Relaxed structures from a DFT study of Zr on Al's site next to interstitial H in AlN (P63mc)

They can include metastable forms and reference structures, such as a clean host or a free molecule. Learned potentials proposed many of the starting structures, and made any amorphous part.

A periodic cell (Al149HN150Zr, charge +2), relaxed in r2SCAN:
301
Lattice="15.5355 0 0 -7.7677 13.4541 0 0 0 14.9367" pbc="T T T"
Al -0.001 1.794 0.001
Al 3.104 1.793 0.003
Al 6.212 1.787 0.007
Al 9.32 1.786 0.008
Al 12.428 1.791 0.004
Al -1.552 4.484 0.004
Al 1.55 4.484 0.003
Al 4.653 4.481 0.012
Al 7.765 4.477 0.031
Al 10.879 4.481 0.021
Al -3.103 7.178 0.015
Al -0.001 7.178 0.002
Al 3.099 7.179 0.007
Al 6.205 7.179 0.031
Al 9.321 7.176 0.027
Al -4.658 9.87 0.015
Al -1.552 9.868 0.002
Al 1.55 9.868 0.001
Al 4.652 9.871 0.008
Al 7.765 9.873 0.021
Al -6.215 12.561 0.004
Al -3.107 12.557 0.002
Al -0.001 12.555 0.001
Al 3.104 12.556 0.002
Al 6.211 12.559 0.004
N -0.001 1.794 1.899
N 3.105 1.794 1.9
N 6.213 1.791 1.903
N 9.32 1.791 1.903
N 12.426 1.793 1.901
N -1.554 4.485 1.901
N 1.552 4.485 1.9
N 4.657 4.483 1.906
N 7.766 4.487 1.927
N 10.875 4.487 1.915
N -3.11 7.175 1.912
N -0.002 7.177 1.899
N 3.103 7.177 1.903
N 6.214 7.174 1.927
N 9.319 7.175 1.927
N -4.664 9.866 1.912
N -1.555 9.867 1.899
N 1.551 9.867 1.899
N 4.657 9.868 1.903
N 7.769 9.867 1.915
N -6.216 12.558 1.901
N -3.108 12.556 1.899
N -0.001 12.557 1.899
N 3.105 12.557 1.899
N 6.212 12.557 1.901
Al 1.551 0.899 2.489
Al 4.656 0.895 2.488
Al 7.766 0.892 2.49
Al 10.875 0.894 2.49
Al 13.982 0.898 2.488
Al 0 3.586 2.489
Al 3.1 3.585 2.49
Al 6.204 3.58 2.491
Al 9.325 3.578 2.491
Al 12.434 3.584 2.491
Al -1.55 6.276 2.489
Al 1.549 6.278 2.488
Al 4.648 6.275 2.491
Al 7.766 6.279 2.513
Al 10.878 6.278 2.503
Al -3.103 8.973 2.49
Al -0.001 8.97 2.488
Al 3.102 8.972 2.49
Al 6.207 8.979 2.491
Al 9.321 8.974 2.503
Al -4.662 11.666 2.489
Al -1.554 11.661 2.488
Al 1.552 11.66 2.488
Al 4.657 11.664 2.49
Al 7.766 11.669 2.491
N 1.552 0.898 4.388
N 4.656 0.895 4.387
N 7.767 0.895 4.39
N 10.875 0.895 4.389
N 13.982 0.898 4.387
N -0.001 3.587 4.388
N 3.103 3.586 4.39
N 6.204 3.58 4.389
N 9.325 3.578 4.389
N 12.432 3.585 4.389
N -1.551 6.276 4.387
N 1.549 6.277 4.387
N 4.647 6.275 4.389
N 7.769 6.28 4.442
N 10.875 6.279 4.417
N -3.104 8.972 4.389
N -0.001 8.97 4.388
N 3.104 8.971 4.39
N 6.207 8.979 4.389
N 9.321 8.971 4.417
N -4.662 11.665 4.387
N -1.554 11.661 4.388
N 1.552 11.66 4.388
N 4.658 11.663 4.389
N 7.766 11.666 4.389
Al 7.764 4.45 4.947
Al 6.181 7.191 4.947
Al -0.001 1.794 4.975
Al 3.104 1.792 4.975
Al 6.209 1.781 4.97
Al 9.322 1.781 4.975
Al 12.43 1.789 4.973
Al -1.55 4.483 4.975
Al 1.55 4.484 4.975
Al 4.651 4.48 4.972
Al 10.88 4.468 4.966
Al -3.089 7.182 4.966
Al 0.001 7.177 4.973
Al 3.092 7.179 4.97
Al 9.336 7.185 4.977
Al -4.646 9.88 4.966
Al -1.548 9.87 4.976
Al 1.55 9.869 4.976
Al 4.649 9.875 4.975
Al 7.755 9.881 4.966
Al -6.215 12.563 4.975
Al -3.106 12.558 4.973
Al 0 12.554 4.976
Al 3.104 12.556 4.976
Al 6.21 12.562 4.973
N -0.001 1.794 6.876
N 3.106 1.794 6.877
N 6.211 1.779 6.873
N 9.32 1.788 6.88
N 12.428 1.789 6.874
N -1.554 4.485 6.877
N 1.552 4.485 6.877
N 4.66 4.485 6.88
N 7.762 4.454 6.853
N 10.877 4.468 6.871
N -3.089 7.183 6.869
N 0.001 7.179 6.874
N 3.092 7.182 6.872
N 6.183 7.187 6.853
N -4.646 9.879 6.869
N -1.551 9.869 6.878
N 1.551 9.869 6.878
N 4.654 9.87 6.88
N 7.753 9.878 6.871
N -6.215 12.559 6.877
N -3.104 12.558 6.874
N 0 12.555 6.878
N 3.104 12.556 6.877
N 6.209 12.561 6.874
N 9.328 7.181 6.964
Al 7.732 6.259 7.236
Al 6.197 3.555 7.441
Al 10.936 6.249 7.404
Al 4.623 6.281 7.441
Al 9.325 9.039 7.404
Al 1.551 0.901 7.464
Al 4.654 0.891 7.461
Al 7.767 0.888 7.463
Al 10.878 0.891 7.462
Al 13.983 0.898 7.463
Al 0.001 3.585 7.464
Al 3.098 3.583 7.464
Al 9.325 3.572 7.45
Al 12.442 3.572 7.459
Al -1.537 6.276 7.461
Al 1.544 6.277 7.461
Al -3.096 8.977 7.459
Al 0.002 8.971 7.464
Al 3.098 8.975 7.463
Al 6.202 8.982 7.45
Al -4.655 11.678 7.461
Al -1.552 11.662 7.464
Al 1.552 11.66 7.465
Al 4.656 11.667 7.462
Al 7.76 11.681 7.459
H 6.635 5.627 8.955
N 7.488 6.118 9.251
N 10.976 6.218 9.328
N 9.319 9.089 9.328
N 1.551 0.902 9.365
N 4.652 0.895 9.363
N 7.766 0.9 9.368
N 10.88 0.894 9.365
N 13.985 0.9 9.364
N 0.002 3.585 9.364
N 3.098 3.583 9.366
N 6.193 3.569 9.361
N 9.335 3.587 9.367
N 12.449 3.567 9.362
N -1.533 6.273 9.363
N 1.547 6.274 9.363
N 4.633 6.271 9.361
N -3.112 8.968 9.366
N 0 8.969 9.367
N 3.109 8.968 9.368
N 6.219 8.983 9.367
N -4.656 11.682 9.364
N -1.555 11.662 9.366
N 1.553 11.661 9.366
N 4.66 11.668 9.365
N 7.759 11.69 9.362
Zr 9.252 7.136 9.833
Al 0 1.795 9.957
Al 3.1 1.79 9.958
Al 6.197 1.764 9.959
Al 9.332 1.764 9.96
Al 12.438 1.779 9.96
Al 7.763 4.301 10.027
Al 10.92 4.42 9.972
Al -1.54 4.478 9.958
Al 1.546 4.481 9.958
Al 4.626 4.466 9.974
Al -3.04 7.185 9.967
Al 0.009 7.178 9.959
Al 3.071 7.177 9.959
Al 6.052 7.265 10.027
Al -4.62 9.921 9.967
Al -1.544 9.873 9.957
Al 1.55 9.87 9.957
Al 4.64 9.892 9.96
Al 7.734 9.94 9.972
Al -6.214 12.574 9.958
Al -3.102 12.565 9.959
Al 0 12.553 9.957
Al 3.104 12.556 9.957
Al 6.205 12.575 9.96
N -0.001 1.794 11.856
N 3.107 1.794 11.857
N 6.213 1.796 11.856
N 9.321 1.797 11.857
N 12.427 1.793 11.858
N -1.555 4.486 11.857
N 1.553 4.486 11.857
N 4.661 4.486 11.865
N 7.77 4.481 11.877
N 10.875 4.484 11.86
N -3.112 7.174 11.857
N -0.002 7.176 11.857
N 3.107 7.175 11.856
N 6.211 7.181 11.877
N 9.305 7.167 11.89
N -4.665 9.864 11.857
N -1.558 9.865 11.855
N 1.553 9.866 11.855
N 4.663 9.866 11.857
N 7.766 9.868 11.86
N -6.215 12.557 11.857
N -3.108 12.557 11.857
N -0.001 12.558 11.855
N 3.105 12.557 11.855
N 6.212 12.558 11.858
Al 1.551 0.9 12.449
Al 0 3.586 12.449
Al 0 8.971 12.449
Al -1.553 11.661 12.449
Al 1.552 11.66 12.449
Al 4.656 0.895 12.452
Al 7.766 0.892 12.451
Al 10.877 0.893 12.452
Al 13.983 0.898 12.452
Al 3.097 3.583 12.455
Al 6.196 3.574 12.474
Al 9.334 3.574 12.479
Al 12.44 3.58 12.458
Al -1.546 6.275 12.455
Al 1.548 6.277 12.452
Al 4.639 6.272 12.474
Al 7.733 6.259 12.509
Al 10.903 6.261 12.482
Al -3.104 8.972 12.458
Al 3.101 8.972 12.452
Al 6.208 8.989 12.479
Al 9.319 9.004 12.482
Al -4.661 11.67 12.455
Al 4.657 11.666 12.452
Al 7.766 11.676 12.458
N 1.552 0.897 14.346
N 4.659 0.897 14.348
N 7.766 0.898 14.347
N 10.873 0.897 14.348
N 13.981 0.897 14.348
N -0.002 3.588 14.346
N 3.106 3.588 14.349
N -1.558 6.279 14.35
N 1.552 6.279 14.348
N -0.002 8.97 14.346
N 3.106 8.969 14.347
N -4.663 11.658 14.35
N -1.555 11.66 14.346
N 1.552 11.66 14.346
N 4.659 11.66 14.348
N 6.214 3.589 14.361
N 9.32 3.59 14.365
N 12.425 3.589 14.352
N 4.661 6.28 14.361
N 7.762 6.276 14.377
N 10.871 6.278 14.363
N -3.112 8.968 14.352
N 6.215 8.969 14.365
N 9.318 8.968 14.363
N 7.766 11.658 14.352

A periodic cell (Al149HN150Zr), relaxed in r2SCAN:
301
Lattice="15.5355 0 0 -7.7677 13.4541 0 0 0 14.9367" pbc="T T T"
Al -0.002 1.789 0
Al 6.213 1.794 0.003
Al 9.319 1.793 0.004
Al 12.425 1.789 0
Al 4.661 4.487 0.003
Al 7.765 4.485 0.004
Al 10.869 4.482 0.002
Al -0.005 7.174 0.018
Al 6.213 7.176 0.001
Al 9.314 7.176 0
Al -4.667 9.869 0
Al 7.768 9.868 -0.001
Al -6.215 12.557 -0.001
Al 0.002 12.558 0.003
Al 3.106 12.557 0.001
Al 6.214 12.558 -0.001
N -0.002 1.788 1.9
N 3.107 1.787 1.895
N 6.213 1.794 1.904
N 9.319 1.792 1.903
N 12.424 1.785 1.899
N 1.554 4.449 1.864
N -1.562 4.463 1.887
N 4.657 4.491 1.905
N 7.764 4.485 1.903
N 10.869 4.482 1.902
N -3.131 7.18 1.887
N 3.123 7.187 1.864
N 6.211 7.179 1.9
N 9.31 7.177 1.899
N -4.668 9.869 1.9
N -1.585 9.886 1.864
N 1.571 9.876 1.864
N 4.683 9.88 1.873
N 7.771 9.87 1.897
N -6.215 12.558 1.899
N -3.114 12.562 1.895
N 0.003 12.552 1.905
N 3.107 12.554 1.9
N 6.218 12.56 1.897
N -0.006 7.173 1.967
Al 1.605 6.238 2.405
Al -0.01 9.036 2.405
Al 1.554 0.895 2.488
Al 4.66 0.897 2.49
Al 7.767 0.894 2.494
Al 10.87 0.89 2.493
Al 13.979 0.894 2.49
Al -0.003 3.58 2.481
Al 3.113 3.576 2.485
Al 6.21 3.59 2.494
Al 9.313 3.584 2.493
Al 12.415 3.573 2.489
Al -1.608 6.248 2.457
Al 4.657 6.289 2.508
Al 7.758 6.28 2.493
Al 10.855 6.276 2.489
Al -3.116 8.973 2.48
Al 3.132 8.985 2.458
Al 6.218 8.974 2.487
Al 9.317 8.97 2.49
Al -4.663 11.663 2.488
Al -1.562 11.673 2.485
Al 1.56 11.653 2.508
Al 4.665 11.663 2.488
Al 7.768 11.661 2.488
N 1.697 6.137 4.272
N -1.712 6.188 4.346
N 3.191 9.019 4.323
N -0.052 9.166 4.272
N 1.553 0.896 4.391
N 4.661 0.898 4.389
N 7.766 0.893 4.393
N 10.866 0.886 4.392
N 13.981 0.898 4.391
N -0.009 3.584 4.388
N 3.129 3.552 4.385
N 6.209 3.59 4.393
N 9.309 3.582 4.392
N 12.398 3.552 4.388
N 4.651 6.299 4.407
N 7.753 6.278 4.392
N 10.828 6.271 4.388
N -3.116 8.965 4.388
N 6.235 8.975 4.389
N 9.321 8.97 4.391
N 1.565 11.643 4.407
N -4.663 11.662 4.391
N -1.575 11.699 4.385
N 4.676 11.677 4.389
N 7.772 11.663 4.39
Zr 0.067 7.215 4.891
Al -0.003 1.787 4.98
Al 3.114 1.779 4.983
Al 6.214 1.795 4.979
Al 9.317 1.788 4.981
Al 12.415 1.772 4.982
Al -1.596 4.434 4.981
Al 1.585 4.416 4.972
Al 4.657 4.5 4.98
Al 7.76 4.485 4.981
Al 10.858 4.476 4.978
Al -3.173 7.165 4.981
Al 3.072 7.244 5.014
Al 6.204 7.182 4.984
Al 9.295 7.177 4.982
Al 1.594 9.803 5.014
Al -4.669 9.869 4.98
Al -1.598 9.929 4.972
Al 4.691 9.885 4.97
Al 7.774 9.871 4.981
Al 0.011 12.547 4.98
Al 3.107 12.546 4.984
Al -6.215 12.557 4.98
Al -3.118 12.573 4.983
Al 6.221 12.562 4.981
H 1.57 8.083 5.575
N 0.001 1.797 6.881
N 3.106 1.793 6.884
N 6.212 1.794 6.88
N 9.32 1.794 6.882
N 12.427 1.79 6.883
N -1.564 4.477 6.882
N 1.554 4.49 6.875
N 4.663 4.482 6.884
N 7.766 4.485 6.882
N 10.871 4.483 6.881
N -3.12 7.172 6.882
N 3.143 7.166 6.937
N 6.223 7.179 6.887
N 9.317 7.178 6.882
N -4.658 9.867 6.881
N -1.549 9.865 6.875
N 1.562 9.904 6.937
N 4.666 9.87 6.88
N 7.772 9.87 6.882
N -6.213 12.559 6.88
N -3.109 12.558 6.884
N -0.002 12.562 6.884
N 3.114 12.565 6.887
N 6.219 12.56 6.882
N -0.031 7.159 7.001
Al 1.553 0.897 7.47
Al 4.661 0.898 7.473
Al 7.765 0.9 7.469
Al 10.874 0.899 7.473
Al 13.982 0.898 7.471
Al -0.001 3.59 7.472
Al 3.112 3.588 7.473
Al 6.214 3.586 7.469
Al 9.317 3.586 7.471
Al 12.419 3.579 7.475
Al -1.593 6.257 7.51
Al 1.582 6.277 7.514
Al 4.682 6.272 7.486
Al 7.768 6.279 7.473
Al 10.862 6.276 7.475
Al -3.106 8.968 7.472
Al 0.012 8.996 7.514
Al 3.115 8.975 7.494
Al 6.217 8.972 7.47
Al 9.321 8.97 7.471
Al -4.661 11.661 7.47
Al -1.552 11.665 7.473
Al 1.558 11.684 7.486
Al 4.663 11.663 7.47
Al 7.769 11.662 7.47
N 1.553 0.898 9.369
N 4.661 0.898 9.371
N 7.766 0.9 9.37
N 10.874 0.901 9.372
N 13.982 0.899 9.37
N -0.001 3.591 9.374
N 3.106 3.588 9.373
N 6.215 3.586 9.37
N 9.319 3.588 9.371
N 12.425 3.586 9.374
N -1.57 6.27 9.399
N 1.559 6.274 9.401
N 4.671 6.274 9.387
N 7.77 6.277 9.372
N 10.871 6.278 9.374
N -3.106 8.968 9.374
N -0.003 8.978 9.401
N 3.112 8.973 9.393
N 6.217 8.971 9.371
N 9.322 8.969 9.37
N -4.661 11.661 9.369
N -1.555 11.66 9.373
N 1.554 11.674 9.387
N 4.663 11.664 9.371
N 7.769 11.662 9.369
Al 0 1.793 9.958
Al 3.107 1.793 9.958
Al 6.214 1.795 9.96
Al 9.319 1.794 9.96
Al 12.427 1.792 9.961
Al -1.559 4.478 9.974
Al 1.554 4.48 9.974
Al 4.664 4.481 9.963
Al 7.766 4.484 9.96
Al 10.871 4.483 9.962
Al -3.117 7.176 9.974
Al -0.005 7.173 9.964
Al 3.117 7.175 9.969
Al 6.22 7.177 9.963
Al 9.318 7.176 9.961
Al -4.662 9.868 9.958
Al -1.558 9.871 9.974
Al 1.557 9.877 9.969
Al 4.667 9.871 9.963
Al 7.769 9.868 9.958
Al -6.214 12.558 9.959
Al -3.109 12.559 9.958
Al -0.002 12.563 9.963
Al 3.11 12.563 9.963
Al 6.216 12.559 9.958
N -0.001 1.792 11.856
N 3.106 1.792 11.857
N 6.214 1.795 11.86
N 9.319 1.794 11.861
N 12.427 1.793 11.86
N -1.557 4.482 11.87
N 1.553 4.482 11.871
N 4.662 4.481 11.859
N 7.766 4.484 11.86
N 10.871 4.484 11.86
N -3.112 7.175 11.87
N -0.004 7.174 11.868
N 3.108 7.174 11.869
N 6.218 7.177 11.859
N 9.319 7.176 11.86
N -4.663 9.868 11.856
N -1.557 9.868 11.871
N 1.552 9.869 11.869
N 4.667 9.871 11.86
N 7.77 9.869 11.856
N -6.214 12.558 11.857
N -3.11 12.559 11.857
N -0.003 12.562 11.859
N 3.109 12.561 11.859
N 6.216 12.559 11.856
Al 1.553 0.896 12.446
Al 4.66 0.898 12.447
Al 13.981 0.897 12.447
Al -0.003 3.582 12.447
Al 3.112 3.584 12.447
Al 4.666 6.276 12.443
Al -3.115 8.971 12.447
Al 3.112 8.973 12.44
Al 6.218 8.97 12.446
Al 9.32 8.97 12.447
Al -4.662 11.661 12.446
Al -1.555 11.668 12.447
Al 1.553 11.668 12.444
Al 4.663 11.665 12.446
Al 7.768 11.661 12.446
Al 7.766 0.899 12.452
Al 10.873 0.898 12.45
Al 6.214 3.587 12.452
Al 9.318 3.587 12.451
Al 12.422 3.584 12.451
Al -1.556 6.278 12.456
Al 1.551 6.28 12.453
Al 7.767 6.278 12.45
Al 10.868 6.276 12.45
Al -0.001 8.968 12.453
N 1.553 0.897 14.345
N 4.661 0.898 14.345
N 10.871 0.897 14.348
N 13.98 0.897 14.346
N -0.006 3.58 14.341
N 3.114 3.583 14.342
N 9.317 3.586 14.35
N 12.42 3.584 14.347
N 4.666 6.275 14.338
N 7.765 6.277 14.348
N 10.867 6.275 14.347
N -3.118 8.97 14.341
N 3.115 8.975 14.333
N 6.22 8.968 14.341
N 9.32 8.969 14.346
N -4.662 11.661 14.345
N -1.555 11.67 14.342
N 1.553 11.668 14.338
N 4.661 11.667 14.341
N 7.768 11.661 14.346
N 7.766 0.898 14.351
N 6.213 3.587 14.351
N -1.556 6.278 14.364
N 1.548 6.279 14.362
N -0.004 8.966 14.362
Al 3.108 1.791 14.934
Al -1.559 4.472 14.928
Al 1.554 4.467 14.914
Al -3.122 7.179 14.928
Al 3.12 7.182 14.914
Al -1.57 9.877 14.914
Al 1.565 9.876 14.914
Al 4.671 9.873 14.922
Al -3.11 12.561 14.934

A periodic cell (Al149HN150Zr, charge -1, net moment 1 μB), relaxed in r2SCAN:
301
Lattice="15.5355 0 0 -7.7677 13.4541 0 0 0 14.9367" pbc="T T T"
Al 12.457 1.71 0.014
Al 3.116 1.798 0.004
Al 6.202 1.794 0.002
Al 9.249 1.877 0.012
Al -1.553 4.472 0.005
Al 1.561 4.491 0.004
Al 4.657 4.483 0.004
Al 7.75 4.507 0.01
Al 10.884 4.469 0
Al 6.224 7.15 0.01
Al -3.11 7.169 0.001
Al -0.012 7.153 0.004
Al 3.1 7.166 0.002
Al 9.32 7.176 0.001
Al 4.696 9.763 0.012
Al -4.668 9.868 0.001
Al 7.758 9.883 0
Al -6.225 12.565 0.005
Al -3.133 12.559 0.004
Al 6.155 12.625 0.014
H 12.453 0.015 0.531
N 0.013 1.802 1.906
N 3.113 1.798 1.905
N 6.213 1.795 1.905
N 9.314 1.804 1.913
N 12.443 1.833 1.948
N -1.544 4.495 1.909
N 1.56 4.488 1.905
N 4.661 4.485 1.905
N 7.762 4.489 1.911
N 10.872 4.49 1.907
N -3.107 7.176 1.904
N 0 7.173 1.906
N 3.107 7.175 1.905
N 6.215 7.169 1.911
N 9.32 7.175 1.903
N -4.66 9.867 1.904
N -1.556 9.865 1.901
N 1.548 9.859 1.901
N 4.666 9.856 1.913
N 7.771 9.862 1.907
N -6.201 12.561 1.909
N -3.11 12.56 1.906
N -0.01 12.556 1.901
N 6.255 12.551 1.948
N 3.101 12.554 2.028
Al 1.557 0.899 2.492
Al 4.661 0.897 2.493
Al 7.77 0.894 2.493
Al 10.893 0.91 2.511
Al 13.987 0.9 2.502
Al 0.003 3.591 2.492
Al 3.109 3.589 2.493
Al 6.213 3.588 2.494
Al 9.322 3.595 2.499
Al 12.434 3.605 2.498
Al -1.553 6.281 2.493
Al 1.554 6.28 2.493
Al 4.66 6.278 2.494
Al 7.769 6.28 2.498
Al 10.874 6.28 2.489
Al -3.109 8.969 2.489
Al -0.003 8.967 2.491
Al 3.106 8.973 2.493
Al 6.22 8.967 2.499
Al 9.322 8.968 2.489
Al -4.659 11.661 2.493
Al -1.557 11.659 2.491
Al 1.547 11.657 2.497
Al 4.681 11.67 2.511
Al 7.785 11.657 2.498
N 1.559 0.898 4.394
N 4.661 0.897 4.393
N 7.767 0.896 4.397
N 10.873 0.913 4.414
N 13.988 0.901 4.408
N 0.003 3.592 4.394
N 3.109 3.589 4.393
N 6.213 3.589 4.394
N 9.32 3.594 4.399
N 12.43 3.603 4.404
N -1.554 6.283 4.394
N 1.554 6.28 4.393
N 4.661 6.278 4.394
N 7.769 6.28 4.397
N 10.874 6.283 4.391
N -3.108 8.969 4.391
N -0.003 8.968 4.393
N 3.105 8.97 4.397
N 6.218 8.966 4.399
N 9.324 8.967 4.391
N -4.657 11.658 4.394
N -1.557 11.659 4.393
N 1.538 11.652 4.407
N 4.673 11.652 4.414
N 7.781 11.655 4.404
Al 0.005 1.797 4.98
Al 3.109 1.795 4.98
Al 6.214 1.794 4.979
Al 9.321 1.798 4.986
Al 12.431 1.803 4.98
Al -1.551 4.49 4.981
Al 1.555 4.487 4.98
Al 4.661 4.485 4.982
Al 7.767 4.487 4.982
Al 10.875 4.491 4.982
Al -3.108 7.177 4.981
Al -0.001 7.176 4.98
Al 3.107 7.176 4.979
Al 6.215 7.174 4.982
Al 9.323 7.177 4.983
Al -4.66 9.866 4.981
Al -1.555 9.866 4.978
Al 1.549 9.866 4.985
Al 4.664 9.864 4.986
Al 7.773 9.864 4.982
Al -6.209 12.557 4.981
Al -3.107 12.557 4.98
Al -0.003 12.555 4.985
Al 3.106 12.557 4.959
Al 6.223 12.556 4.98
N 0.007 1.798 6.878
N 3.11 1.796 6.878
N 6.211 1.796 6.877
N 9.319 1.797 6.887
N 12.428 1.797 6.884
N -1.551 4.488 6.879
N 1.556 4.487 6.878
N 4.661 4.485 6.88
N 7.765 4.486 6.88
N 10.873 4.49 6.88
N -3.108 7.176 6.881
N -0.001 7.174 6.879
N 3.107 7.172 6.877
N 6.214 7.173 6.88
N 9.322 7.176 6.883
N -4.661 9.866 6.881
N -1.557 9.865 6.878
N 1.551 9.864 6.885
N 4.661 9.863 6.887
N 7.771 9.863 6.88
N -6.21 12.558 6.879
N -3.109 12.558 6.879
N -0.004 12.556 6.885
N 3.105 12.556 6.873
N 6.216 12.556 6.884
Al 1.557 0.897 7.466
Al 4.66 0.897 7.468
Al 7.763 0.899 7.463
Al 10.875 0.892 7.467
Al 13.986 0.9 7.458
Al 0.001 3.591 7.466
Al 3.107 3.588 7.469
Al 6.213 3.588 7.469
Al 9.321 3.592 7.467
Al 12.428 3.592 7.464
Al -1.555 6.279 7.471
Al 1.553 6.279 7.468
Al 4.66 6.278 7.469
Al 7.768 6.279 7.47
Al 10.874 6.279 7.474
Al -3.109 8.969 7.472
Al -0.004 8.968 7.467
Al 3.106 8.965 7.463
Al 6.218 8.968 7.467
Al 9.321 8.969 7.474
Al -4.661 11.66 7.471
Al -1.558 11.658 7.467
Al 1.556 11.662 7.469
Al 4.656 11.664 7.467
Al 7.771 11.659 7.464
N 1.559 0.895 9.361
N 4.66 0.897 9.366
N 7.758 0.899 9.355
N 10.872 0.89 9.376
N 13.989 0.902 9.35
N 0.001 3.594 9.361
N 3.107 3.588 9.367
N 6.213 3.589 9.367
N 9.321 3.596 9.361
N 12.427 3.595 9.358
N -1.557 6.278 9.368
N 1.552 6.279 9.366
N 4.66 6.278 9.367
N 7.768 6.279 9.368
N 10.874 6.279 9.373
N -3.111 8.968 9.371
N -0.009 8.965 9.363
N 3.104 8.961 9.355
N 6.221 8.966 9.361
N 9.32 8.969 9.373
N -4.663 11.658 9.368
N -1.562 11.656 9.363
N 1.553 11.66 9.377
N 4.653 11.662 9.376
N 7.773 11.657 9.358
Al 0.007 1.798 9.945
Al 9.31 1.8 9.94
Al 12.437 1.799 9.939
Al 1.551 9.854 9.943
Al 4.66 9.855 9.94
Al -0.012 12.562 9.943
Al 6.223 12.563 9.939
Al 3.107 1.794 9.958
Al 6.211 1.795 9.958
Al -1.555 4.483 9.96
Al 1.553 4.485 9.958
Al 4.66 4.485 9.959
Al 7.767 4.486 9.957
Al 10.877 4.482 9.964
Al -3.109 7.174 9.963
Al -0.003 7.172 9.958
Al 3.106 7.173 9.958
Al 6.214 7.175 9.957
Al 9.321 7.176 9.964
Al -4.663 9.867 9.963
Al -1.557 9.865 9.96
Al 7.766 9.87 9.964
Al -6.217 12.557 9.96
Al -3.112 12.557 9.958
Al 3.102 12.555 9.991
N 0.021 1.806 11.829
N 9.296 1.811 11.82
N 12.448 1.809 11.82
N 1.546 9.834 11.83
N 4.662 9.836 11.82
N -0.032 12.567 11.83
N 6.236 12.568 11.82
N 3.11 1.797 11.855
N 6.208 1.798 11.856
N -1.552 4.483 11.857
N 1.557 4.487 11.855
N 4.66 4.485 11.858
N 7.761 4.489 11.853
N 10.876 4.48 11.864
N -3.109 7.173 11.861
N -0.005 7.165 11.855
N 3.107 7.169 11.856
N 6.214 7.168 11.853
N 9.32 7.176 11.863
N -4.664 9.867 11.861
N -1.558 9.864 11.859
N 7.764 9.871 11.864
N 3.09 12.548 11.933
N -6.216 12.56 11.857
N -3.119 12.559 11.855
Al 1.554 0.901 12.447
Al 4.658 0.897 12.448
Al 7.766 0.899 12.441
Al 13.997 0.906 12.429
Al 10.88 0.963 12.409
Al 0.004 3.587 12.447
Al 3.107 3.588 12.447
Al 6.213 3.589 12.448
Al 1.552 6.277 12.448
Al 4.661 6.277 12.448
Al 7.766 6.278 12.45
Al -0.008 8.956 12.449
Al 3.107 8.967 12.441
Al 1.487 11.623 12.415
Al 4.72 11.633 12.409
Al -1.569 11.661 12.449
Al 9.313 3.593 12.451
Al 12.435 3.579 12.471
Al -1.557 6.27 12.453
Al 10.874 6.274 12.456
Al -3.113 8.967 12.452
Al 6.214 8.961 12.451
Al 9.316 8.972 12.456
Al -4.67 11.662 12.453
Al 7.763 11.671 12.471
N 1.583 0.904 14.348
N 4.657 0.898 14.349
N 7.744 0.895 14.347
N 14.097 0.964 14.282
N 10.773 1.187 14.251
N 0.021 3.611 14.348
N 3.111 3.59 14.349
N 9.282 3.649 14.349
N 1.552 6.276 14.349
N 7.768 6.279 14.348
N -0.033 8.925 14.346
N 6.248 8.906 14.348
N 3.094 8.951 14.347
N 4.861 11.428 14.251
N 1.346 11.541 14.263
N -1.609 11.654 14.346
N 6.208 3.59 14.352
N 12.446 3.58 14.364
N -1.561 6.268 14.351
N 4.659 6.273 14.352
N 10.874 6.276 14.353
N -3.119 8.963 14.35
N 9.318 8.971 14.353
N -4.674 11.66 14.351
N 7.769 11.68 14.364
Zr 3.206 12.615 14.743
Al 0.042 1.819 14.933
Al 1.511 9.83 14.933
Al -1.564 9.861 14.933
Al -0.054 12.539 14.933
